Relaxed structures: amorphous Si77B23 oxynitride with 45% N

A learned potential made each cell by melting and quenching, and DFT then relaxed it at 0 K.

A cell of the glass, with its volume free (B9N27O33Si30), relaxed in r2SCAN+rVV10:
99
Lattice="10.5467 0 0 0 10.5467 0 0 0 10.5467" pbc="T T T"
Si 3.446 5.898 0.318
Si 1.058 7.681 0.271
Si 4.529 9.221 0.259
Si 0.851 4.664 0.449
O 5.689 10.357 0.388
Si 6.364 1.231 0.518
O 2.425 4.635 0.647
O 3.099 9.923 0.65
O 9.758 0.827 0.729
O 2.505 7.16 0.885
O 4.655 5.08 0.997
O 5.511 2.491 1.113
Si 8.798 5.15 1.067
Si 6.155 5.515 1.338
N 4.967 7.992 1.342
O 10.507 8.299 1.376
O 8.492 6.711 1.481
N 7.437 4.331 1.592
O 10.255 4.664 1.641
N 7.521 1.44 1.894
Si 8.897 0.448 2.042
Si 6.721 2.924 2.156
Si 9.088 8.03 2.201
N 8.069 9.491 2.407
Si 5.172 7.558 2.898
N 5.849 6.002 2.987
O 5.137 0.276 3.069
O 10.08 0.657 3.135
O 3.243 2.034 3.078
B 4.27 1.231 3.615
O 6.106 3.334 3.593
O 9.585 7.459 3.648
Si 6.615 10.02 3.553
Si 5.49 4.756 4.106
N 5.944 8.493 4.116
B 10.504 0.137 4.324
N 3.802 4.479 4.418
B 10.346 8.313 4.366
Si 3.124 2.863 4.565
O 1.122 8.084 4.563
N 3.707 7.133 4.67
N 6.922 0.54 4.914
O 1.02 0.77 4.927
B 3.191 5.678 4.892
N 9.802 9.565 4.882
N 4.294 1.635 5.036
B 0.578 2.041 5.208
N 9.687 2.224 5.317
N 1.542 3.127 5.331
O 9.847 4.691 5.504
Si 4.982 8.058 5.52
B 9.112 3.533 5.59
O 6.072 5.178 5.561
Si 2.19 7.509 5.619
Si 8.089 1.558 5.744
N 1.962 5.802 5.653
Si 5.354 0.577 5.818
N 7.756 3.246 6.013
Si 0.854 4.586 6.084
N 4.625 9.592 6.141
B 9.473 9.283 6.243
O 8.25 8.695 6.59
Si 6.673 4.297 6.782
O 4.899 7.162 6.918
O 8.147 0.792 7.14
N 2.345 8.333 7.091
O 5.588 0.983 7.346
N 10.264 9.33 7.457
Si 3.657 9.463 7.567
O 5.554 3.508 7.671
N 0.404 4.675 7.832
N 2.494 0.123 7.885
O 7.398 5.211 7.861
Si 1.288 9.354 8.038
O 1.894 2.775 8.139
Si 8.811 8.651 8.16
Si 5.557 2.106 8.483
B 0.913 3.584 8.641
Si 4.965 7.366 8.553
Si 8.229 0.807 8.735
N 9.03 7.081 8.7
O 6.574 7.52 8.668
Si 2.607 1.5 8.879
O 9.697 1.463 8.9
Si 10.071 5.764 8.923
N 4.38 8.889 9.046
Si 7.531 6.256 9.098
O 4.138 1.921 9.246
O 8.201 9.769 9.186
O 4.038 6.25 9.349
N 6.923 1.677 9.481
N 1.282 9.028 9.763
O 8.837 5.032 9.913
N 0.415 3.362 10.01
N 0.597 6.171 10.147
N 1.635 0.991 10.196
Si 0.091 1.667 10.21
B 1.985 10.141 10.448
O 6.672 6.06 10.467

A cell of the glass, with its volume free (B9N27O33Si30), relaxed in r2SCAN+rVV10:
99
Lattice="10.6082 0 0 0 10.6082 0 0 0 10.6082" pbc="T T T"
N 1.556 2.473 0.136
B 4.131 4.109 0.09
B 0.188 1.848 0.229
O 8.58 4.097 0.279
N 5.16 5.148 0.299
O 6.51 9.868 0.338
Si 4.931 9.634 0.541
N 10.385 6.66 0.652
N 4.851 7.843 0.729
O 2.531 9.119 0.651
O 8.551 8.473 0.819
Si 10.163 8.302 0.885
N 1.5 5.075 1.09
N 9.941 2.023 1.408
Si 2.117 3.538 1.366
N 3.84 3.752 1.452
O 4.498 0.1 1.692
Si 8.954 3.444 1.749
B 4.711 4.924 1.709
Si 0.205 5.712 2.031
N 0.427 8.793 2.289
Si 2.101 9.038 2.268
Si 4.796 7.53 2.445
O 8.315 10.356 2.549
O 7.92 2.516 2.627
Si 9.036 1.216 2.743
N 9.441 4.857 2.654
O 1.479 3.173 2.785
N 5.054 5.818 2.788
O 3.263 7.994 2.866
N 6.029 8.538 3.095
O 2.378 10.422 3.069
Si 3.847 0.487 3.165
Si 7.796 9.002 3.347
O 0.518 6.581 3.361
N 8.969 7.761 3.356
B 10.505 8.031 3.477
O 3.594 2.029 3.595
Si 8.9 6.096 3.811
Si 2.472 3.161 4.037
B 5.866 9.564 4.135
N 9.83 1.217 4.173
Si 5.726 5.384 4.336
O 4.795 10.403 4.304
O 3.094 4.652 4.352
N 7.323 5.868 4.484
O 5.828 3.784 4.748
O 7.103 9.693 4.735
O 0.294 8.397 4.801
Si 0.125 1.789 5.313
N 1.391 2.997 5.326
B 6.776 3.141 5.531
N 9.606 6.012 5.485
N 4.787 6.159 5.638
Si 3.154 5.544 5.715
Si 0.254 7.134 5.818
O 6.453 1.845 5.938
Si 8.049 5.543 6.009
O 3.726 1.967 6.14
N 7.937 3.782 6.136
N 1.973 6.653 6.219
O 1.183 0.908 6.372
Si 2.233 2.248 6.608
O 9.858 2.233 6.825
Si 5.144 1.695 6.862
O 3.198 4.416 6.95
B 8.794 3.13 7.106
Si 5.462 6.798 7.063
N 7.141 6.475 7.197
O 4.886 0.215 7.438
O 0.132 7.679 7.373
O 4.939 8.263 7.481
Si 1.729 7.507 7.723
O 10.28 10.37 7.704
O 5.286 3.034 7.862
Si 0.324 1.254 7.978
Si 4.146 9.549 8.138
N 1.769 2.255 8.24
Si 4.236 4.239 8.174
N 2.492 9.046 8.231
O 8.694 3.439 8.412
O 4.864 5.821 8.411
B 7.584 6.63 8.55
O 8.687 5.985 8.96
O 8.304 9.632 9.125
Si 9.83 10.164 9.235
O 0.201 4.719 9.351
N 1.886 6.956 9.381
B 2.214 2.787 9.497
N 3.377 3.744 9.548
Si 9.193 4.542 9.473
N 10.317 1.183 9.631
N 6.795 7.387 9.552
O 4.371 9.961 9.679
Si 1.838 8.685 9.844
N 0.197 9.095 10.112
Si 0.924 5.871 10.282
Si 5.431 6.674 10.255
Si 7.512 8.829 10.267

A cell of the glass, with its volume free (B9N27O33Si30), relaxed in r2SCAN+rVV10:
99
Lattice="10.743 0 0 0 10.743 0 0 0 10.743" pbc="T T T"
N 2.394 3.485 0.243
N 0.174 4.919 0.177
Si 4.763 0.2 0.342
O 4.324 1.753 0.432
Si 7.353 4.009 0.371
N 3.31 9.872 0.351
O 0.47 9.939 0.573
N 8.876 0.273 0.677
Si 9.68 9.36 0.719
Si 9.342 1.954 0.791
N 5.772 4.635 0.771
N 8.325 5.373 0.821
O 6.114 10.422 1.053
O 7.892 2.702 1.212
Si 1.04 3.889 1.23
Si 1.901 10.003 1.334
Si 7.63 10.477 1.746
N 0.045 2.449 1.769
O 2.098 0.703 2.077
B 8.121 5.893 2.131
N 8.618 9.061 2.111
O 1.801 8.672 2.235
Si 5.549 5.039 2.385
O 1.655 4.678 2.47
O 4.122 5.827 2.511
O 9.235 6.52 2.66
O 6.911 5.855 2.79
Si 1.027 1.602 2.981
O 7.249 0.57 3.068
O 5.583 3.681 3.274
Si 2.743 5.489 3.305
Si 9.015 7.961 3.387
O 4.761 10.035 3.54
Si 1.371 8.182 3.713
O 1.875 6.699 3.868
O 0.553 0.395 4.002
O 10.509 8.318 3.994
O 1.627 2.694 4.064
Si 6.133 0.098 4.151
O 7.785 7.632 4.396
O 3.2 4.752 4.642
Si 6.056 3.126 4.721
B 6.633 8.281 4.757
N 2.377 9.093 4.763
Si 4.147 9.09 4.787
N 5.509 1.506 4.908
N 5.194 7.66 4.881
O 7.653 3.273 4.973
N 6.805 9.645 5.144
Si 1.581 10.53 5.179
N 2.707 0.965 5.647
O 8.988 1.509 5.655
Si 1.989 2.504 5.689
O 5.46 4.153 5.839
Si 4.357 0.856 6.049
B 8.342 2.682 5.994
Si 3.961 4.715 6.048
N 4.569 9.934 6.241
B 5.14 7.262 6.305
O 0.545 2.277 6.412
N 0.366 10.339 6.393
B 6.072 9.554 6.522
Si 10.224 1.063 6.61
N 3.089 3.39 6.726
N 4.157 6.258 6.859
N 6.007 8.091 7.13
O 7.398 5.905 7.325
N 8.381 3.169 7.391
B 0.251 9.413 7.392
O 6.745 10.479 7.377
N 4.772 1.621 7.53
B 3.891 2.684 7.832
O 9.548 0.826 8.069
Si 7.154 7.343 8.112
Si 8.016 4.683 8.178
O 8.535 8.154 8.278
Si 5.93 0.665 8.368
Si 3.501 6.501 8.42
N 0.158 8.633 8.408
Si 8.551 1.961 8.666
O 0.899 3.466 8.701
O 2.171 5.627 8.696
O 3.267 8.113 8.742
N 9.416 5.317 8.991
B 9.712 8.178 9.006
N 3.676 3.176 9.131
O 7.097 1.437 9.199
Si 2.251 4.109 9.338
N 6.915 4.271 9.43
N 5.006 10.424 9.429
Si 10.381 4.026 9.53
O 6.633 6.938 9.635
Si 3.775 9.343 9.567
O 4.375 5.936 9.65
N 9.44 2.658 9.956
Si 5.872 5.517 10.035
B 3.551 2.725 10.538
N 9.648 7.846 10.486
Si 9.574 6.074 10.614

A cell of the glass, with its volume free (B9N27O33Si30), relaxed in r2SCAN+rVV10:
99
Lattice="10.5593 0 0 0 10.5593 0 0 0 10.5593" pbc="T T T"
O 10.161 1.061 0.007
Si 3.577 6.755 0.206
Si 1.946 4.068 0.259
N 5.907 3.129 0.436
N 10.023 6.36 0.465
Si 0.182 7.821 0.578
O 3.437 8.637 0.602
N 2.459 5.649 0.808
N 5.056 7.09 1.006
B 4.797 8.496 1.038
O 7.222 5.38 1.135
O 9.98 9.254 1.073
Si 10.53 0.22 1.349
O 5.604 9.539 1.253
N 1.732 0.182 1.549
N 1.653 3.079 1.623
N 1.4 7.846 1.845
Si 6.438 6.556 1.856
B 6.773 9.302 1.936
O 4.09 1.733 2.031
Si 5.241 2.911 2.044
Si 2.43 9.207 1.991
Si 2.457 1.656 2.172
N 7.243 7.994 2.229
O 4.361 4.264 2.251
Si 1.867 6.264 2.336
O 7.438 10.387 2.419
N 9.623 0.786 2.758
B 8.682 10.255 2.993
Si 0.912 3.456 3.131
N 0.812 5.2 3.2
N 3.591 9.234 3.184
O 6.222 2.692 3.328
O 3.235 6.408 3.252
Si 4.432 5.348 3.446
N 6.044 5.905 3.396
O 9.951 3.238 3.733
N 1.794 1.952 3.759
Si 7.989 7.832 3.761
N 9.06 9.146 3.825
O 0.866 9.769 3.934
N 8.508 6.2 3.97
B 10.442 8.832 4.036
Si 9.448 1.758 4.19
O 0.26 7.551 4.25
B 7.153 5.654 4.307
Si 10.225 6.007 4.273
B 6.673 2.397 4.599
Si 1.282 0.606 4.703
O 7.914 1.829 4.735
O 4.209 4.566 4.821
Si 3.591 9.369 4.769
O 6.878 7.985 4.934
N 10.441 1.164 5.528
O 6.835 5.096 5.518
N 2.584 10.427 5.592
N 5.888 2.732 5.819
O 4.636 8.738 5.807
Si 5.392 4.384 5.897
N 0.013 5.711 5.877
Si 6.168 8.404 6.288
O 0.118 3.49 6.782
O 7.111 9.596 6.82
Si 0.241 1.931 7.042
B 10.464 4.797 6.991
Si 0.257 6.904 7.068
O 9.961 8.301 7.118
Si 2.912 0.34 7.183
O 4.673 5.101 7.159
O 1.806 7.479 7.153
Si 5.753 1.936 7.305
N 4.551 0.752 7.38
O 1.762 1.458 7.453
N 6.095 7.292 7.618
O 7.138 1.328 7.9
N 10.334 5.641 8.167
O 9.902 1.691 8.337
Si 4.97 6.165 8.329
Si 7.359 10.323 8.262
O 5.3 3.003 8.444
B 7.251 7.387 8.394
N 3.089 9.639 8.41
Si 2.262 8.132 8.583
Si 9.649 8.609 8.718
Si 4.549 10.46 8.9
N 8.916 10.154 8.954
N 3.572 6.93 9.08
N 8.312 7.619 9.058
O 6.032 9.821 9.144
B 9.674 0.797 9.321
O 5.868 5.411 9.471
N 0.711 8.339 9.483
O 8.412 4.365 9.73
Si 9.911 5.217 9.817
Si 4.649 2.655 9.888
O 4.31 1.058 10.016
O 3.235 3.451 10.017
O 0.555 4.074 10.022
Si 6.922 4.492 10.388

A cell of the glass, with its volume free (B9N27O33Si30), relaxed in r2SCAN+rVV10:
99
Lattice="10.7976 0 0 0 10.7976 0 0 0 10.7976" pbc="T T T"
B 5.99 7.73 0.106
Si 3.215 8.007 0.085
Si 0.334 4.716 0.294
N 4.07 0.471 0.52
Si 3.044 4.145 0.509
N 4.775 8.51 0.514
O 2.896 2.549 0.594
Si 5.879 3.598 0.784
N 7.313 4.337 0.786
Si 0.45 8.718 0.842
O 4.522 4.539 0.996
O 6.688 7.166 1.089
O 1.995 8.19 1.077
O 9.856 4.895 1.228
N 1.675 4.668 1.352
O 0.356 10.246 1.428
O 10.259 7.645 1.506
O 5.744 2.431 1.94
Si 8.411 4.581 1.943
Si 3.834 0.371 2.266
Si 6.869 6.942 2.709
N 8.314 6.06 2.843
Si 0.916 0.044 2.858
Si 9.853 6.813 2.908
N 2.554 10.314 2.929
Si 1.685 5.165 2.983
O 2.981 6.114 2.968
N 5.33 0.108 3.091
O 8.505 3.368 3.091
O 1.089 1.661 3.164
Si 5.473 1.839 3.397
O 3.69 1.938 3.36
O 0.261 5.818 3.37
O 5.56 6.234 3.37
N 7.011 8.457 3.593
B 2.633 8.994 3.644
N 4.051 8.457 3.771
Si 4.101 6.742 3.931
Si 5.494 9.386 3.932
B 7.985 2.501 3.967
O 2.011 3.931 4.026
N 1.435 8.37 4.032
N 10.622 10.278 4.002
N 9.61 8.039 4.076
B 0.127 8.824 4.134
Si 2.17 2.344 4.178
B 8.299 8.626 4.266
O 8.759 1.434 4.381
N 6.563 2.541 4.521
Si 9.475 0.143 5.011
O 3.779 6.206 5.398
N 8.328 9.574 5.469
O 5.603 9.838 5.509
N 2.083 1.843 5.883
O 4.65 1.727 6.039
Si 6.193 2.224 6.212
Si 6.905 10.236 6.331
N 10.226 0.38 6.478
O 7.173 0.982 6.561
O 3.517 3.987 6.74
Si 0.853 1.206 6.926
Si 3.434 2.405 6.906
Si 3.797 5.607 6.893
Si 8.514 8.472 7.016
N 8.011 6.872 7.209
B 10.743 10.037 7.233
N 10.065 8.835 7.633
N 6.149 3.071 7.686
N 5.147 6.018 7.699
O 2.382 6.073 7.668
N 7.21 9.345 7.704
N 1.261 10.448 7.694
N 10.097 4.785 7.855
O 0.431 2.338 7.964
Si 9.063 5.947 8.247
Si 6.552 6.52 8.236
N 3.852 1.968 8.63
Si 10.194 3.375 8.694
B 5.186 2.629 8.757
O 7.542 5.225 8.909
B 6.458 9.075 8.877
O 8.649 2.788 8.969
Si 7.213 3.533 9.02
B 10.277 8.263 8.975
Si 2.209 5.759 9.222
O 9.551 7.156 9.307
Si 1.54 10.082 9.302
O 5.73 10.175 9.362
N 6.439 7.782 9.498
O 2.82 4.335 9.69
O 3.066 9.346 9.72
N 0.373 8.957 9.908
O 1.749 0.716 10.006
N 5.869 2.965 9.974
O 0.805 5.905 10.026
O 3.265 6.712 10.024
Si 3.141 1.519 10.202
O 0.077 3.408 10.191
Si 4.596 9.958 10.46

A cell of the glass, with its volume free (B9N27O33Si30), relaxed in r2SCAN+rVV10:
99
Lattice="10.6136 0 0 0 10.6136 0 0 0 10.6136" pbc="T T T"
B 2.497 7.417 0.083
O 1.683 6.362 0.238
N 10.015 2.62 0.37
Si 0.097 6.515 0.542
Si 4.758 2.214 0.568
Si 0.554 9.403 0.615
N 8.417 0.337 0.829
B 4.522 6.331 0.796
O 10.436 8.024 1.084
Si 6.752 10.501 1.12
O 5.722 1.105 1.236
O 7.39 3.108 1.16
Si 9.684 1.279 1.514
Si 6.859 6.002 1.497
Si 10.527 3.66 1.66
N 10.324 5.346 1.72
N 5.223 5.78 1.723
O 7.319 7.554 1.671
N 0.36 0.09 1.83
O 4.09 2.967 1.834
O 1.442 3.22 1.81
O 6.713 9.683 2.519
O 7.71 5.13 2.61
Si 2.731 2.763 2.665
Si 7.819 3.517 2.675
B 7.112 8.394 2.741
N 9.434 2.651 2.809
O 2.377 9.243 2.946
O 2.488 1.222 3.119
N 1.842 6.534 3.077
Si 0.267 6.139 3.219
Si 1.466 10.583 3.155
O 9.906 7.4 3.563
Si 2.57 7.807 3.696
N 2.728 3.784 3.977
O 7.356 7.982 4.02
O 4.171 7.725 4.113
N 7.297 3.089 4.258
N 0.032 4.948 4.45
O 5.352 4.592 4.668
Si 8.761 7.567 4.685
N 0.782 10.295 4.697
Si 8.794 2.451 4.959
Si 1.417 4.148 5.029
Si 3.875 4.171 5.131
B 6.428 3.858 5.159
B 9.48 4.993 5.325
B 3.98 8.279 5.345
N 8.934 0.917 5.419
O 8.646 6.086 5.352
Si 9.908 10.25 5.57
N 2.431 8.161 5.663
O 9.22 8.78 5.665
O 2.675 5.305 5.765
Si 1.834 9.863 5.982
O 4.117 2.932 6.125
N 1.168 2.952 6.083
N 9.126 3.778 6.075
O 4.837 8.92 6.082
N 3.116 0.186 6.426
O 6.589 3.892 6.54
Si 2.134 6.647 6.716
Si 3.569 1.739 7.066
O 0.431 9.998 7.063
N 0.594 6.393 7.184
Si 7.984 4.086 7.355
Si 4.626 9.994 7.387
Si 1.04 2.844 7.684
O 4.851 1.006 7.806
O 3.344 6.607 7.783
O 6.194 9.539 7.787
N 8.392 5.653 7.932
Si 10.127 5.765 8.236
N 10.507 1.71 8.34
N 2.582 2.457 8.334
O 5.807 6.749 8.541
Si 0.47 0.149 8.601
O 0.054 4.085 8.602
N 3.828 9.044 8.673
Si 4.334 7.38 8.813
N 8.057 3.208 8.938
O 8.17 10.598 9.024
N 2.082 0.163 9.129
Si 7.363 6.481 9.059
Si 7.073 9.402 9.064
O 7.899 8.002 9.229
Si 9.679 2.815 9.33
B 2.739 1.416 9.354
B 2.75 9.527 9.503
O 10.007 6.332 9.743
N 10.275 10.061 9.92
O 5.526 3.208 10.138
B 8.943 10.514 10.145
Si 7.057 3.759 10.289
O 3.543 1.475 10.44
N 3.885 7.037 10.435
N 7.262 5.468 10.477
O 6.278 9.596 10.477
N 2.085 8.803 10.583
